Relaxed point defects in Ho3ONSe2 (C2/m)

Each is one defect in a periodic cell, named by the atoms that it adds and removes. Nearby atoms may have rearranged, and its site needn't be the most stable one. Unless it was free, the lattice is the bulk crystal's, which may come from another functional.

One interstitial P atom (Ho24N8O8PSe16, charge -1), loosely relaxed in r2SCAN:
57
Lattice="-7.7005 5.7979 0.0339 -1.3624 3.8653 9.556 7.7005 9.6631 -0.0339" pbc="T T T"
Ho -1.732 1.917 0.474
Ho -1.708 5.782 0.507
Ho -1.707 9.691 0.492
Ho -1.714 13.534 0.493
O 0.367 1.93 1.309
O 0.385 5.763 1.313
O 0.398 9.69 1.282
O 0.375 13.551 1.305
Se 3.095 7.722 1.38
Se -4.611 9.66 1.445
Se 3.084 11.601 1.396
Se -4.616 5.808 1.465
N -1.746 3.853 1.731
N -1.665 7.746 1.728
N 5.946 9.653 1.701
N -1.721 11.607 1.783
Ho 0.414 7.722 2.411
Ho 0.373 11.617 2.441
Ho 0.303 3.787 2.531
Ho 0.296 15.528 2.526
Ho 4.272 9.648 3.028
Ho -3.413 3.876 3.06
Ho -3.321 7.744 3.067
Ho -3.422 11.596 3.088
Se -5.825 7.724 4.449
Se 1.399 5.795 4.471
Se 1.274 9.64 4.475
Se 1.245 13.542 4.513
P 6.99 11.588 4.714
Se -2.626 5.782 4.999
Se -2.649 9.688 5.034
Se -2.77 13.534 5.046
Se 4.444 11.598 5.059
Ho 2.054 7.742 6.421
Ho 1.949 11.583 6.447
Ho 2.049 15.443 6.449
Ho -5.641 9.666 6.476
Ho -1.666 3.791 6.978
Ho -1.675 15.537 6.981
Ho -1.744 7.708 7.066
Ho -1.783 11.604 7.097
N 0.351 7.718 7.724
N -7.316 9.67 7.803
N 0.294 11.579 7.783
N 0.377 15.474 7.774
Se 3.245 13.517 8.047
Se -4.454 7.728 8.115
Se 3.24 9.669 8.065
Se -4.467 11.6 8.124
O -1.745 5.777 8.202
O -1.767 9.635 8.225
O -1.753 13.561 8.196
O -1.741 17.394 8.199
Ho 0.341 5.791 9.014
Ho 0.337 9.633 9.017
Ho 0.34 13.544 9
Ho 0.363 17.409 9.03

One interstitial P atom (Ho24N8O8PSe16, charge +1), loosely relaxed in r2SCAN:
57
Lattice="-7.7005 5.7979 0.0339 -1.3624 3.8653 9.556 7.7005 9.6631 -0.0339" pbc="T T T"
Ho -1.741 1.973 0.454
Ho -1.733 5.814 0.536
Ho -1.743 13.511 0.482
Ho -1.733 9.626 0.571
O 0.37 1.988 1.257
O 0.382 5.805 1.31
O 0.388 9.644 1.348
O 0.37 13.503 1.301
Se -4.604 5.816 1.443
Se 3.09 7.697 1.415
Se 3.095 11.626 1.423
Se -4.612 9.643 1.458
N 5.954 9.679 1.566
N -1.728 3.888 1.791
N -1.725 7.719 1.844
N -1.726 11.581 1.8
Ho 0.339 15.48 2.327
Ho 0.371 3.874 2.44
Ho 0.38 7.719 2.484
Ho 0.371 11.589 2.451
Ho 4.298 9.679 2.917
Ho -3.415 3.889 3.061
Ho -3.421 7.724 3.131
Ho -3.423 11.562 3.075
Se 1.398 5.809 4.479
Se -6.403 7.739 4.538
Se 1.42 9.66 4.471
Se 1.312 13.515 4.512
P -0.897 15.451 4.79
Se 5.096 11.512 4.976
Se -2.604 13.605 5.021
Se -2.77 5.759 5.072
Se -2.72 9.693 5.063
Ho 2.024 7.738 6.449
Ho -5.637 9.69 6.484
Ho 2.014 11.561 6.475
Ho 1.959 15.448 6.512
Ho -1.723 3.882 7.101
Ho -1.771 7.737 7.069
Ho -1.741 11.569 7.126
Ho -1.739 15.44 7.326
N 0.331 7.737 7.718
N -7.335 9.685 7.776
N 0.346 11.556 7.766
N 0.36 15.444 7.939
Se 3.228 13.502 8.03
Se -4.473 7.74 8.113
Se 3.214 9.643 8.117
Se -4.457 11.621 8.115
O -1.754 5.807 8.202
O -1.768 9.65 8.249
O -1.744 13.449 8.311
O -1.738 17.445 8.259
Ho 0.36 5.82 8.992
Ho 0.346 9.637 9.027
Ho 0.377 13.48 9.089
Ho 0.38 17.427 9.064

One interstitial P atom (Ho24N8O8PSe16, charge -2, atomic moments summing to 0.6 μB), relaxed in r2SCAN:
57
Lattice="-7.7005 5.7979 0.0339 -1.3624 3.8653 9.556 7.7005 9.6631 -0.0339" pbc="T T T"
Ho -1.802 1.923 0.522
Ho -1.769 5.773 0.527
Ho 5.912 7.748 0.503
Ho -1.773 9.684 0.513
O 0.313 1.929 1.314
O 0.342 5.747 1.305
O 0.337 9.693 1.279
O 0.318 13.563 1.303
Se -4.669 5.802 1.442
Se 3.029 7.739 1.387
Se -4.658 9.651 1.437
Se 3.002 11.604 1.376
N -1.709 7.734 1.733
N -1.791 3.85 1.786
N 5.894 9.665 1.763
N -1.779 11.611 1.811
Ho 0.365 7.724 2.418
Ho 0.288 3.819 2.506
Ho 0.318 11.615 2.454
Ho 0.276 15.497 2.51
Ho -3.499 3.864 3.105
Ho -3.367 7.734 3.096
Ho 4.183 9.685 3.088
Ho -3.494 11.592 3.106
Se -5.875 7.718 4.417
Se 1.331 5.788 4.455
Se 1.209 9.642 4.464
Se 1.183 13.542 4.505
Se 6.661 11.581 4.762
Se -2.624 5.775 5.018
Se -2.683 9.697 5.056
P 4.391 11.613 5.059
Se -2.836 13.528 5.071
Ho 1.994 7.738 6.423
Ho 1.942 11.58 6.443
Ho 1.977 15.458 6.441
Ho -5.704 9.658 6.466
Ho -1.829 3.818 7.028
Ho -1.839 15.52 7.027
Ho -1.816 7.709 7.077
Ho -1.836 11.599 7.098
N 0.28 7.709 7.724
N 0.272 15.481 7.732
N -7.416 9.664 7.766
N 0.248 11.585 7.767
Se -4.515 7.729 8.135
Se 3.164 9.658 8.119
Se -4.527 11.588 8.14
Se 3.162 13.541 8.104
O -1.832 5.778 8.237
O -1.825 9.642 8.241
O -1.835 13.553 8.216
O -1.836 17.396 8.237
Ho 0.271 5.781 9.002
Ho 0.287 9.638 9.006
Ho 0.27 13.553 8.986
Ho 0.282 17.406 9.003

One interstitial P atom (Ho24N8O8PSe16, atomic moments summing to 0.6 μB), loosely relaxed in r2SCAN:
57
Lattice="-7.7005 5.7979 0.0339 -1.3624 3.8653 9.556 7.7005 9.6631 -0.0339" pbc="T T T"
Ho -1.743 1.953 0.472
Ho -1.727 5.811 0.535
Ho -1.736 13.496 0.489
Ho -1.729 9.636 0.581
O 0.375 1.98 1.269
O 0.393 5.805 1.303
O 0.395 9.648 1.346
O 0.384 13.489 1.298
Se -4.6 5.816 1.425
Se 3.105 7.706 1.422
Se -4.605 9.651 1.44
Se 3.122 11.568 1.45
N 5.981 9.654 1.573
N -1.724 3.884 1.782
N -1.705 7.72 1.831
N -1.725 11.583 1.826
Ho 0.359 15.48 2.349
Ho 0.38 3.877 2.438
Ho 0.395 7.72 2.479
Ho 0.379 11.587 2.457
Ho -3.433 3.899 3.035
Ho 4.396 9.618 3.015
Ho -3.409 7.728 3.135
Ho -3.439 11.564 3.108
Se 1.296 5.785 4.498
Se -6.128 7.828 4.458
Se 1.434 9.673 4.475
Se 1.367 13.498 4.469
P -0.928 15.761 4.759
Se 5.133 11.634 4.965
Se -2.775 5.764 5.066
Se -2.668 9.653 5.06
Se -2.903 13.434 5.135
Ho 2.042 7.718 6.425
Ho 1.905 15.458 6.449
Ho -5.623 9.695 6.492
Ho 1.993 11.581 6.475
Ho -1.732 3.886 7.117
Ho -1.767 7.725 7.075
Ho -1.781 11.567 7.119
Ho -1.766 15.408 7.276
N 0.334 7.727 7.727
N -7.339 9.669 7.774
N 0.324 11.561 7.754
N 0.336 15.434 7.912
Se 3.21 13.525 8.02
Se -4.485 7.718 8.111
Se 3.203 9.655 8.113
O -1.758 5.802 8.22
O -1.775 9.634 8.25
Se -4.474 11.602 8.161
O -1.753 17.427 8.248
O -1.758 13.445 8.317
Ho 0.361 5.816 8.998
Ho 0.346 9.636 9.014
Ho 0.369 13.485 9.078
Ho 0.366 17.402 9.052

One interstitial P atom (Ho24N8O8PSe16, charge +1), loosely relaxed in HSE06:
57
Lattice="-7.7005 5.7979 0.0339 -1.3624 3.8653 9.556 7.7005 9.6631 -0.0339" pbc="T T T"
Ho -1.732 1.975 0.466
Ho -1.725 5.811 0.549
Ho -1.733 13.515 0.495
Ho -1.723 9.624 0.579
O 0.374 1.988 1.264
O 0.385 5.804 1.314
O 0.394 9.645 1.346
O 0.376 13.508 1.304
Se -4.599 5.819 1.445
Se 3.096 7.691 1.396
Se 3.101 11.625 1.409
Se -4.602 9.645 1.454
N 5.957 9.681 1.569
N -1.725 3.888 1.795
N -1.719 7.719 1.846
N -1.719 11.58 1.797
Ho 0.338 15.481 2.332
Ho 0.372 3.873 2.441
Ho 0.374 11.59 2.445
Ho 0.385 7.719 2.479
Ho 4.294 9.667 2.9
Ho -3.411 3.89 3.059
Ho -3.415 7.725 3.13
Ho -3.413 11.573 3.066
Se 1.427 5.813 4.477
Se -6.38 7.731 4.52
Se 1.436 9.663 4.461
Se 1.338 13.52 4.501
P -0.948 15.442 4.781
Se 5.104 11.469 4.97
Se -2.585 13.634 5.021
Se -2.775 5.766 5.07
Se -2.729 9.696 5.065
Ho 2.006 7.746 6.453
Ho -5.65 9.676 6.481
Ho 2.001 11.564 6.474
Ho 1.941 15.45 6.504
Ho -1.72 3.885 7.108
Ho -1.774 7.736 7.08
Ho -1.74 11.565 7.136
Ho -1.741 15.441 7.342
N 0.324 7.737 7.726
N -7.339 9.689 7.781
N 0.341 11.553 7.767
N 0.353 15.444 7.938
Se 3.22 13.507 8.036
Se -4.479 7.735 8.117
Se 3.204 9.644 8.126
Se -4.467 11.623 8.121
O -1.758 5.805 8.208
O -1.775 9.649 8.253
O -1.749 13.447 8.31
O -1.743 17.447 8.263
Ho 0.35 5.82 8.992
Ho 0.334 9.638 9.023
Ho 0.369 13.479 9.079
Ho 0.373 17.428 9.057

One interstitial P atom (Ho24N8O8PSe16, atomic moments summing to 0.6 μB), relaxed in HSE06:
57
Lattice="-7.7005 5.7979 0.0339 -1.3624 3.8653 9.556 7.7005 9.6631 -0.0339" pbc="T T T"
Ho -1.738 1.954 0.485
Ho -1.718 5.807 0.544
Ho -1.727 13.496 0.5
Ho -1.72 9.632 0.588
O 0.377 1.973 1.274
O 0.398 5.801 1.303
O 0.398 9.651 1.346
O 0.39 13.49 1.296
Se -4.598 5.822 1.417
Se 3.11 7.706 1.419
Se -4.596 9.647 1.444
Se 3.127 11.566 1.444
N 5.984 9.652 1.573
N -1.72 3.884 1.787
N -1.7 7.717 1.829
N -1.717 11.581 1.825
Ho 0.382 3.874 2.431
Ho 0.352 15.474 2.352
Ho 0.398 7.718 2.468
Ho 0.383 11.588 2.456
Ho -3.435 3.907 3.027
Ho 4.403 9.619 3.013
Ho -3.399 7.719 3.135
Ho -3.424 11.576 3.107
Se 1.314 5.786 4.496
Se -6.134 7.809 4.453
Se 1.439 9.66 4.466
Se 1.386 13.517 4.472
P -0.936 15.821 4.758
Se 5.112 11.633 4.962
Se -2.779 5.759 5.074
Se -2.683 9.657 5.063
Se -2.897 13.45 5.137
Ho 2.036 7.723 6.424
Ho -5.636 9.678 6.495
Ho 1.977 11.575 6.467
Ho 1.902 15.464 6.455
Ho -1.731 3.885 7.126
Ho -1.767 7.725 7.085
Ho -1.782 11.57 7.125
Ho -1.756 15.405 7.263
N 0.33 7.726 7.729
N -7.343 9.669 7.778
N 0.32 11.559 7.753
N 0.335 15.427 7.913
Se 3.202 13.522 8.024
Se -4.488 7.714 8.117
Se 3.199 9.657 8.113
O -1.764 5.798 8.225
Se -4.482 11.603 8.162
O -1.756 17.418 8.246
O -1.78 9.636 8.251
O -1.763 13.449 8.314
Ho 0.351 5.817 8.994
Ho 0.338 9.635 9.006
Ho 0.36 17.398 9.042
Ho 0.36 13.481 9.07

One interstitial P atom (Ho24N8O8PSe16, charge -1), relaxed in HSE06:
57
Lattice="-7.7005 5.7979 0.0339 -1.3624 3.8653 9.556 7.7005 9.6631 -0.0339" pbc="T T T"
Ho -1.73 1.916 0.481
Ho -1.703 5.783 0.518
Ho -1.702 9.691 0.5
Ho -1.706 13.534 0.503
O 0.367 1.93 1.309
O 0.389 5.764 1.31
O 0.402 9.692 1.278
O 0.38 13.551 1.302
Se 3.101 7.728 1.372
Se -4.607 9.655 1.449
Se 3.091 11.597 1.394
Se -4.611 5.81 1.463
N -1.743 3.853 1.728
N -1.658 7.747 1.726
N 5.95 9.654 1.698
N -1.716 11.608 1.783
Ho 0.417 7.722 2.403
Ho 0.375 11.618 2.432
Ho 0.3 3.788 2.523
Ho 0.292 15.527 2.523
Ho 4.284 9.649 3.026
Ho -3.403 3.882 3.054
Ho -3.313 7.739 3.06
Ho -3.417 11.602 3.081
Se 1.408 5.789 4.469
Se -5.853 7.719 4.454
Se 1.293 9.644 4.467
Se 1.261 13.539 4.512
P 6.999 11.595 4.714
Se -2.636 5.785 5.001
Se -2.667 9.687 5.037
Se 4.477 11.604 5.043
Se -2.785 13.535 5.05
Ho 2.046 7.739 6.426
Ho -5.654 9.661 6.48
Ho 1.942 11.581 6.451
Ho 2.033 15.447 6.453
Ho -1.663 3.794 6.983
Ho -1.67 15.539 6.987
Ho -1.746 7.707 7.077
Ho -1.787 11.603 7.106
N 0.346 7.715 7.727
N -7.321 9.67 7.808
N 0.287 11.578 7.782
N 0.373 15.473 7.78
Se 3.241 13.514 8.044
Se -4.459 7.727 8.118
Se 3.238 9.671 8.065
Se -4.475 11.597 8.13
O -1.749 5.775 8.207
O -1.772 9.633 8.23
O -1.759 13.561 8.198
O -1.74 17.395 8.202
Ho 0.333 5.791 9.008
Ho 0.331 9.632 9.008
Ho 0.333 13.542 8.99
Ho 0.36 17.408 9.026

One interstitial P atom (Ho24N8O8PSe16, charge -2, atomic moments summing to 0.6 μB), relaxed in HSE06:
57
Lattice="-7.7005 5.7979 0.0339 -1.3624 3.8653 9.556 7.7005 9.6631 -0.0339" pbc="T T T"
Ho -1.796 1.922 0.526
Ho -1.765 5.774 0.536
Ho 5.919 7.75 0.511
Ho -1.767 9.683 0.523
O 0.315 1.93 1.31
O 0.344 5.749 1.302
O 0.341 9.693 1.276
O 0.322 13.564 1.3
Se -4.665 5.803 1.45
Se 3.037 7.74 1.386
Se -4.654 9.65 1.444
Se 3.01 11.603 1.372
N -1.704 7.734 1.738
N -1.785 3.85 1.785
N 5.901 9.667 1.764
N -1.77 11.613 1.813
Ho 0.368 7.724 2.414
Ho 0.325 11.614 2.447
Ho 0.29 3.819 2.499
Ho 0.28 15.497 2.504
Ho -3.49 3.862 3.097
Ho -3.367 7.734 3.093
Ho 4.191 9.687 3.084
Ho -3.485 11.596 3.099
Se -5.881 7.721 4.406
Se 1.345 5.791 4.45
Se 1.225 9.642 4.459
Se 1.202 13.541 4.5
Se 6.665 11.575 4.773
Se -2.642 5.78 5.014
Se -2.699 9.692 5.053
P 4.388 11.616 5.054
Se -2.842 13.527 5.07
Ho 1.99 7.737 6.431
Ho 1.965 15.463 6.443
Ho -5.715 9.654 6.471
Ho 1.941 11.578 6.454
Ho -1.83 3.817 7.03
Ho -1.841 15.522 7.033
Ho -1.821 7.71 7.086
Ho -1.841 11.598 7.107
N 0.271 7.709 7.725
N 0.265 15.48 7.734
N -7.423 9.664 7.768
N 0.242 11.585 7.766
Se -4.52 7.729 8.136
Se 3.161 9.655 8.127
Se -4.532 11.586 8.145
Se 3.159 13.544 8.104
O -1.836 5.777 8.236
O -1.831 9.641 8.244
O -1.839 13.551 8.218
O -1.841 17.397 8.238
Ho 0.266 5.779 8.992
Ho 0.28 9.638 8.996
Ho 0.264 13.552 8.977
Ho 0.276 17.405 8.993

One interstitial P atom (Ho24N8O8PSe16, charge -3), loosely relaxed in HSE06:
57
Lattice="-7.7005 5.7979 0.0339 -1.3624 3.8653 9.556 7.7005 9.6631 -0.0339" pbc="T T T"
Ho -1.709 1.932 0.518
Ho -1.716 5.839 0.529
Ho -1.702 13.535 0.534
Ho -1.705 9.685 0.565
O 0.434 1.97 1.277
O 0.42 5.864 1.276
O 0.409 9.696 1.328
O 0.425 13.463 1.297
Se -4.535 5.805 1.445
Se -4.571 9.677 1.403
Se 3.143 7.803 1.484
Se 3.21 11.502 1.507
N 6.088 9.669 1.617
N -1.636 3.899 1.715
N -1.688 7.767 1.807
N -1.72 11.602 1.85
Ho 0.435 3.882 2.377
Ho 0.407 7.762 2.459
Ho 0.405 11.625 2.482
Ho 0.435 15.414 2.481
Ho -3.302 3.849 3.101
Ho -3.397 7.739 3.125
Ho -3.466 11.595 3.092
Ho 4.722 9.594 3.273
Se 1.913 13.327 4.292
Se -6.122 7.881 4.405
Se 1.203 5.768 4.479
Se 1.097 9.679 4.593
P -0.687 14.774 4.783
Se -2.616 5.859 5.021
Se -2.766 9.683 5.079
Se 4.945 11.72 5.132
Se -3.346 13.339 5.226
Ho 1.625 15.383 6.223
Ho 1.881 7.729 6.421
Ho -5.648 9.678 6.486
Ho 2.084 11.62 6.453
Ho -1.787 3.881 7.115
Ho -1.836 7.754 7.123
Ho -1.754 11.666 7.071
Ho -1.786 15.44 7.07
N 0.345 11.632 7.736
N 0.238 7.751 7.815
N -7.372 9.681 7.755
N 0.262 15.497 7.896
Se 3.15 13.625 8.031
Se -4.539 7.684 8.059
Se 3.175 9.649 8.106
O -1.791 5.808 8.23
O -1.799 9.734 8.227
Se -4.52 11.621 8.16
O -1.789 13.491 8.285
O -1.798 17.474 8.271
Ho 0.323 5.803 9.002
Ho 0.328 9.711 8.985
Ho 0.357 13.562 9.033
Ho 0.335 17.407 9.018

One interstitial Co atom (CoHo24N8O8Se16, charge +3, atomic moments summing to 3.6 μB), loosely relaxed in r2SCAN:
57
Lattice="-7.7005 5.7979 0.0339 -1.3624 3.8653 9.556 7.7005 9.6631 -0.0339" pbc="T T T"
Ho -1.687 1.921 0.425
Ho -1.683 5.859 0.462
Ho -1.677 9.644 0.496
Ho -1.722 13.401 0.458
O 0.474 1.907 1.209
O 0.371 5.712 1.274
O 0.419 9.64 1.311
O 0.33 13.592 1.285
Se -4.491 5.778 1.413
Se 3.152 7.705 1.39
Se -4.514 9.622 1.397
Se 3.073 11.601 1.396
N -1.658 7.692 1.755
N -1.694 11.58 1.751
N 6.025 10.057 2.24
N -1.649 3.472 2.271
Ho 0.619 3.88 2.424
Ho 0.43 7.704 2.43
Ho 0.39 11.575 2.435
Ho 0.573 15.432 2.409
Ho -3.311 7.727 3.073
Ho -3.382 11.564 3.1
Ho -3.659 3.874 3.235
Ho 4.016 9.623 3.185
Co 6.27 11.595 3.238
Se 1.419 5.767 4.447
Se 1.308 9.65 4.494
Se 1.354 13.532 4.493
Se -6.812 7.703 4.614
Se -2.703 13.513 5.031
Se -2.793 5.797 5.069
Se -2.742 9.632 5.05
Se 4.778 11.577 5.135
Ho 2.099 7.701 6.412
Ho -5.625 9.645 6.463
Ho 2.043 11.58 6.463
Ho 2.09 15.443 6.467
Ho -1.713 7.728 7.045
Ho -1.693 3.849 7.073
Ho -1.723 11.59 7.064
Ho -1.685 15.404 7.067
N 0.384 7.728 7.694
N 0.368 11.58 7.746
N 0.401 15.425 7.749
N -7.308 9.632 7.771
Se 3.275 9.639 8.078
Se -4.423 11.569 8.116
O -1.723 5.779 8.19
Se -4.409 7.723 8.19
O -1.739 9.658 8.22
O -1.724 13.511 8.224
Se 3.302 13.509 8.172
O -1.732 17.341 8.216
Ho 0.41 5.795 8.944
Ho 0.381 9.637 8.963
Ho 0.376 13.51 9.021
Ho 0.366 17.36 8.992

One interstitial Co atom (CoHo24N8O8Se16, charge +1, atomic moments summing to 1.9 μB), loosely relaxed in r2SCAN:
57
Lattice="-7.7005 5.7979 0.0339 -1.3624 3.8653 9.556 7.7005 9.6631 -0.0339" pbc="T T T"
Ho -1.715 1.941 0.552
Ho -1.715 5.8 0.558
Ho -1.744 9.643 0.601
Ho -1.733 13.534 0.589
O 0.412 1.974 1.268
O 0.394 5.801 1.322
O 0.386 9.658 1.34
O 0.408 13.494 1.29
Se -4.546 5.792 1.411
Se 3.094 7.723 1.431
Se 3.095 11.611 1.419
Se -4.605 9.65 1.481
N -1.714 3.866 1.826
N 6.012 9.677 1.823
N -1.726 11.596 1.84
N -1.72 7.719 1.853
Ho 0.494 15.465 2.305
Ho 0.389 3.869 2.458
Ho 0.389 7.726 2.479
Ho 0.377 11.591 2.464
Ho -3.396 3.869 3.115
Ho -3.417 7.713 3.127
Ho 4.244 9.678 3.061
Ho -3.423 11.591 3.141
Se 1.388 5.805 4.492
Se 1.384 9.673 4.48
Se 1.211 13.573 4.523
Se -6.548 7.658 4.563
Co -0.708 15.459 4.778
Se 5.086 11.552 5.036
Se -2.77 5.786 5.094
Se -2.765 9.651 5.092
Se -2.555 13.59 5.054
Ho 2.036 7.753 6.453
Ho -5.666 9.656 6.474
Ho 2.011 11.577 6.465
Ho 2.061 15.451 6.492
Ho -1.76 3.867 7.118
Ho -1.772 7.73 7.105
Ho -1.771 11.588 7.125
Ho -1.876 15.453 7.279
N 0.337 7.738 7.728
N 0.303 15.442 7.74
N -7.358 9.661 7.779
N 0.331 11.591 7.758
Se -4.481 11.602 8.134
Se 3.22 13.509 8.127
O -1.773 5.798 8.244
Se -4.477 7.735 8.153
Se 3.164 9.668 8.176
O -1.776 9.655 8.26
O -1.798 13.482 8.315
O -1.792 17.426 8.294
Ho 0.358 5.817 8.982
Ho 0.334 9.656 9.022
Ho 0.329 13.515 9.036
Ho 0.35 17.384 8.996

One interstitial Co atom (CoHo24N8O8Se16, charge -1), relaxed in r2SCAN:
57
Lattice="-7.7005 5.7979 0.0339 -1.3624 3.8653 9.556 7.7005 9.6631 -0.0339" pbc="T T T"
Ho -1.733 9.66 0.548
Ho -1.718 13.537 0.546
Ho -1.716 1.931 0.561
Ho -1.713 5.794 0.553
O 0.423 1.936 1.303
O 0.403 5.818 1.311
O 0.381 9.65 1.306
O 0.402 13.531 1.296
Se -4.597 5.814 1.425
Se 3.091 7.716 1.409
Se -4.599 9.663 1.449
Se 3.082 11.594 1.412
N -1.666 3.869 1.779
N -1.717 7.731 1.833
N 6.039 9.668 1.752
N -1.746 11.597 1.799
Ho 0.402 3.862 2.446
Ho 0.389 11.596 2.427
Ho 0.413 15.458 2.446
Ho 0.394 7.741 2.463
Ho -3.391 3.924 3.121
Ho -3.423 7.728 3.119
Ho 4.317 9.604 3.091
Ho -3.424 11.6 3.113
Co 2.85 11.593 3.833
Se 1.342 5.799 4.495
Se -6.374 7.736 4.531
Se 1.392 9.705 4.492
Se 1.391 13.478 4.482
Se -2.726 5.828 5.097
Se -2.739 9.663 5.076
Se 4.939 11.602 5.068
Se -2.725 13.492 5.104
Ho 2.05 7.747 6.43
Ho 2.049 15.441 6.423
Ho -5.65 9.659 6.476
Ho 2.103 11.6 6.504
Ho -1.77 3.857 7.102
Ho -1.768 7.727 7.111
Ho -1.751 11.596 7.113
Ho -1.77 15.462 7.096
N 0.342 7.728 7.73
N 0.341 15.455 7.718
N -7.36 9.658 7.764
N 0.323 11.596 7.783
Se -4.479 7.726 8.136
Se 3.238 9.642 8.133
Se -4.469 11.595 8.134
Se 3.238 13.555 8.141
O -1.76 5.797 8.253
O -1.769 9.651 8.255
O -1.772 13.533 8.257
O -1.757 17.387 8.255
Ho 0.358 5.795 9
Ho 0.351 9.668 9.011
Ho 0.346 13.536 9.02
Ho 0.358 17.38 9.008

One interstitial Co atom (CoHo24N8O8Se16, atomic moments summing to 1 μB), loosely relaxed in r2SCAN:
57
Lattice="-7.7005 5.7979 0.0339 -1.3624 3.8653 9.556 7.7005 9.6631 -0.0339" pbc="T T T"
Ho -1.697 1.937 0.541
Ho -1.704 5.798 0.539
Ho -1.749 9.653 0.539
Ho -1.723 13.536 0.52
O 0.43 1.934 1.295
O 0.408 5.821 1.31
O 0.364 9.667 1.314
O 0.394 13.515 1.288
Se -4.585 5.802 1.433
Se 3.095 7.736 1.425
Se -4.6 9.654 1.438
Se 3.089 11.592 1.454
N 6.045 9.668 1.742
N -1.656 3.868 1.78
N -1.72 7.727 1.822
N -1.769 11.602 1.783
Ho 0.424 3.863 2.444
Ho 0.315 11.6 2.416
Ho 0.427 15.459 2.429
Ho 0.382 7.738 2.459
Ho -3.349 3.914 3.094
Ho -3.419 7.743 3.115
Ho 4.368 9.614 3.061
Ho -3.445 11.586 3.112
Co 2.701 11.577 3.921
Se 1.37 5.809 4.486
Se -6.391 7.715 4.533
Se 1.332 9.69 4.534
Se 1.363 13.507 4.511
Se 4.919 11.601 5.048
Se -2.721 5.817 5.074
Se -2.708 9.661 5.066
Se -2.671 13.505 5.062
Ho 2.06 7.737 6.445
Ho 2.053 15.455 6.447
Ho -5.647 9.654 6.466
Ho 2.093 11.602 6.568
Ho -1.755 3.869 7.097
Ho -1.754 7.729 7.1
Ho -1.748 11.595 7.111
Ho -1.76 15.453 7.099
N 0.353 7.726 7.728
N 0.344 15.454 7.736
N -7.349 9.657 7.762
N 0.319 11.6 7.809
Se -4.466 7.727 8.139
Se 3.245 9.638 8.136
Se -4.458 11.589 8.131
O -1.75 5.795 8.241
O -1.76 9.647 8.248
Se 3.246 13.568 8.151
O -1.757 17.391 8.236
O -1.776 13.536 8.255
Ho 0.367 5.795 8.994
Ho 0.35 9.66 9.018
Ho 0.335 13.539 9.034
Ho 0.357 17.386 9.002

One interstitial Co atom (CoHo24N8O8Se16, charge +2, atomic moments summing to 2.8 μB), loosely relaxed in r2SCAN:
57
Lattice="-7.7005 5.7979 0.0339 -1.3624 3.8653 9.556 7.7005 9.6631 -0.0339" pbc="T T T"
Ho -1.696 1.925 0.462
Ho -1.679 5.778 0.536
Ho -1.69 9.643 0.515
Ho -1.712 13.464 0.51
O 0.478 1.914 1.249
O 0.405 5.752 1.285
O 0.411 9.639 1.306
O 0.359 13.556 1.283
Se -4.511 5.776 1.417
Se 3.145 7.713 1.395
Se -4.519 9.632 1.412
Se 3.071 11.594 1.403
N -1.662 7.681 1.773
N -1.696 11.593 1.765
N -1.644 3.589 2.105
N 6.033 9.965 2.102
Ho 0.58 3.886 2.417
Ho 0.43 7.715 2.443
Ho 0.394 11.569 2.444
Ho 0.541 15.413 2.406
Ho -3.331 7.714 3.071
Ho 4.12 9.63 3.146
Ho -3.385 11.573 3.107
Ho -3.557 3.876 3.177
Co 6.359 11.596 3.208
Se 1.42 5.776 4.46
Se 1.325 9.653 4.498
Se 1.371 13.517 4.484
Se -6.773 7.705 4.581
Se -2.799 5.795 5.079
Se -2.754 9.623 5.054
Se 4.85 11.586 5.091
Se -2.719 13.512 5.055
Ho 2.098 7.708 6.429
Ho -5.634 9.653 6.47
Ho 2.029 11.578 6.458
Ho 2.064 15.426 6.457
Ho -1.714 3.86 7.092
Ho -1.722 7.724 7.064
Ho -1.751 11.573 7.085
Ho -1.718 15.409 7.091
N 0.379 7.722 7.707
N 0.347 11.571 7.746
N 0.375 15.427 7.748
N -7.324 9.639 7.771
Se -4.435 7.71 8.148
Se 3.268 9.658 8.09
Se -4.435 11.563 8.136
Se 3.278 13.503 8.138
O -1.725 5.784 8.209
O -1.754 9.638 8.25
O -1.741 13.504 8.237
O -1.749 17.356 8.232
Ho 0.402 5.793 8.966
Ho 0.379 9.637 8.974
Ho 0.371 13.505 9.013
Ho 0.364 17.365 8.989

One interstitial Co atom (CoHo24N8O8Se16, charge +4, atomic moments summing to 2.7 μB), loosely relaxed in r2SCAN:
57
Lattice="-7.7005 5.7979 0.0339 -1.3624 3.8653 9.556 7.7005 9.6631 -0.0339" pbc="T T T"
Ho -1.685 1.922 0.404
Ho -1.692 5.917 0.391
Ho -1.735 13.35 0.399
Ho -1.669 9.645 0.478
O 0.474 1.898 1.199
O 0.333 5.669 1.265
O 0.422 9.641 1.311
O 0.292 13.63 1.285
Se -4.47 5.765 1.42
Se 3.162 7.712 1.387
Se -4.515 9.612 1.386
Se 3.072 11.608 1.404
N -1.653 7.701 1.731
N -1.7 11.569 1.73
N 6.014 10.159 2.336
N -1.654 3.352 2.373
Ho 0.646 3.861 2.423
Ho 0.424 7.694 2.417
Ho 0.371 11.58 2.427
Ho 0.596 15.455 2.405
Ho -3.289 7.731 3.064
Ho -3.382 11.555 3.091
Ho 3.934 9.627 3.215
Ho -3.726 3.868 3.28
Co 6.257 11.584 3.338
Se 1.42 5.757 4.439
Se 1.285 9.662 4.492
Se 1.344 13.54 4.51
Se -6.877 7.701 4.654
Se -2.747 9.631 5.046
Se -2.676 13.527 4.989
Se -2.778 5.791 5.058
Se 4.75 11.575 5.168
Ho 2.096 7.704 6.395
Ho -5.612 9.645 6.462
Ho 2.042 11.575 6.474
Ho 2.112 15.451 6.489
Ho -1.707 7.733 7.032
Ho -1.702 11.602 7.037
Ho -1.653 15.396 7.049
Ho -1.675 3.85 7.071
N 0.388 7.729 7.682
N -7.294 9.633 7.774
N 0.376 11.583 7.753
N 0.423 15.425 7.758
Se 3.287 9.626 8.053
Se -4.415 11.585 8.092
O -1.72 5.78 8.188
Se -4.389 7.729 8.216
O -1.726 9.675 8.189
O -1.71 13.514 8.208
Se 3.32 13.506 8.191
O -1.714 17.329 8.196
Ho 0.417 5.799 8.932
Ho 0.381 9.629 8.955
Ho 0.38 13.51 9.027
Ho 0.366 17.365 8.995
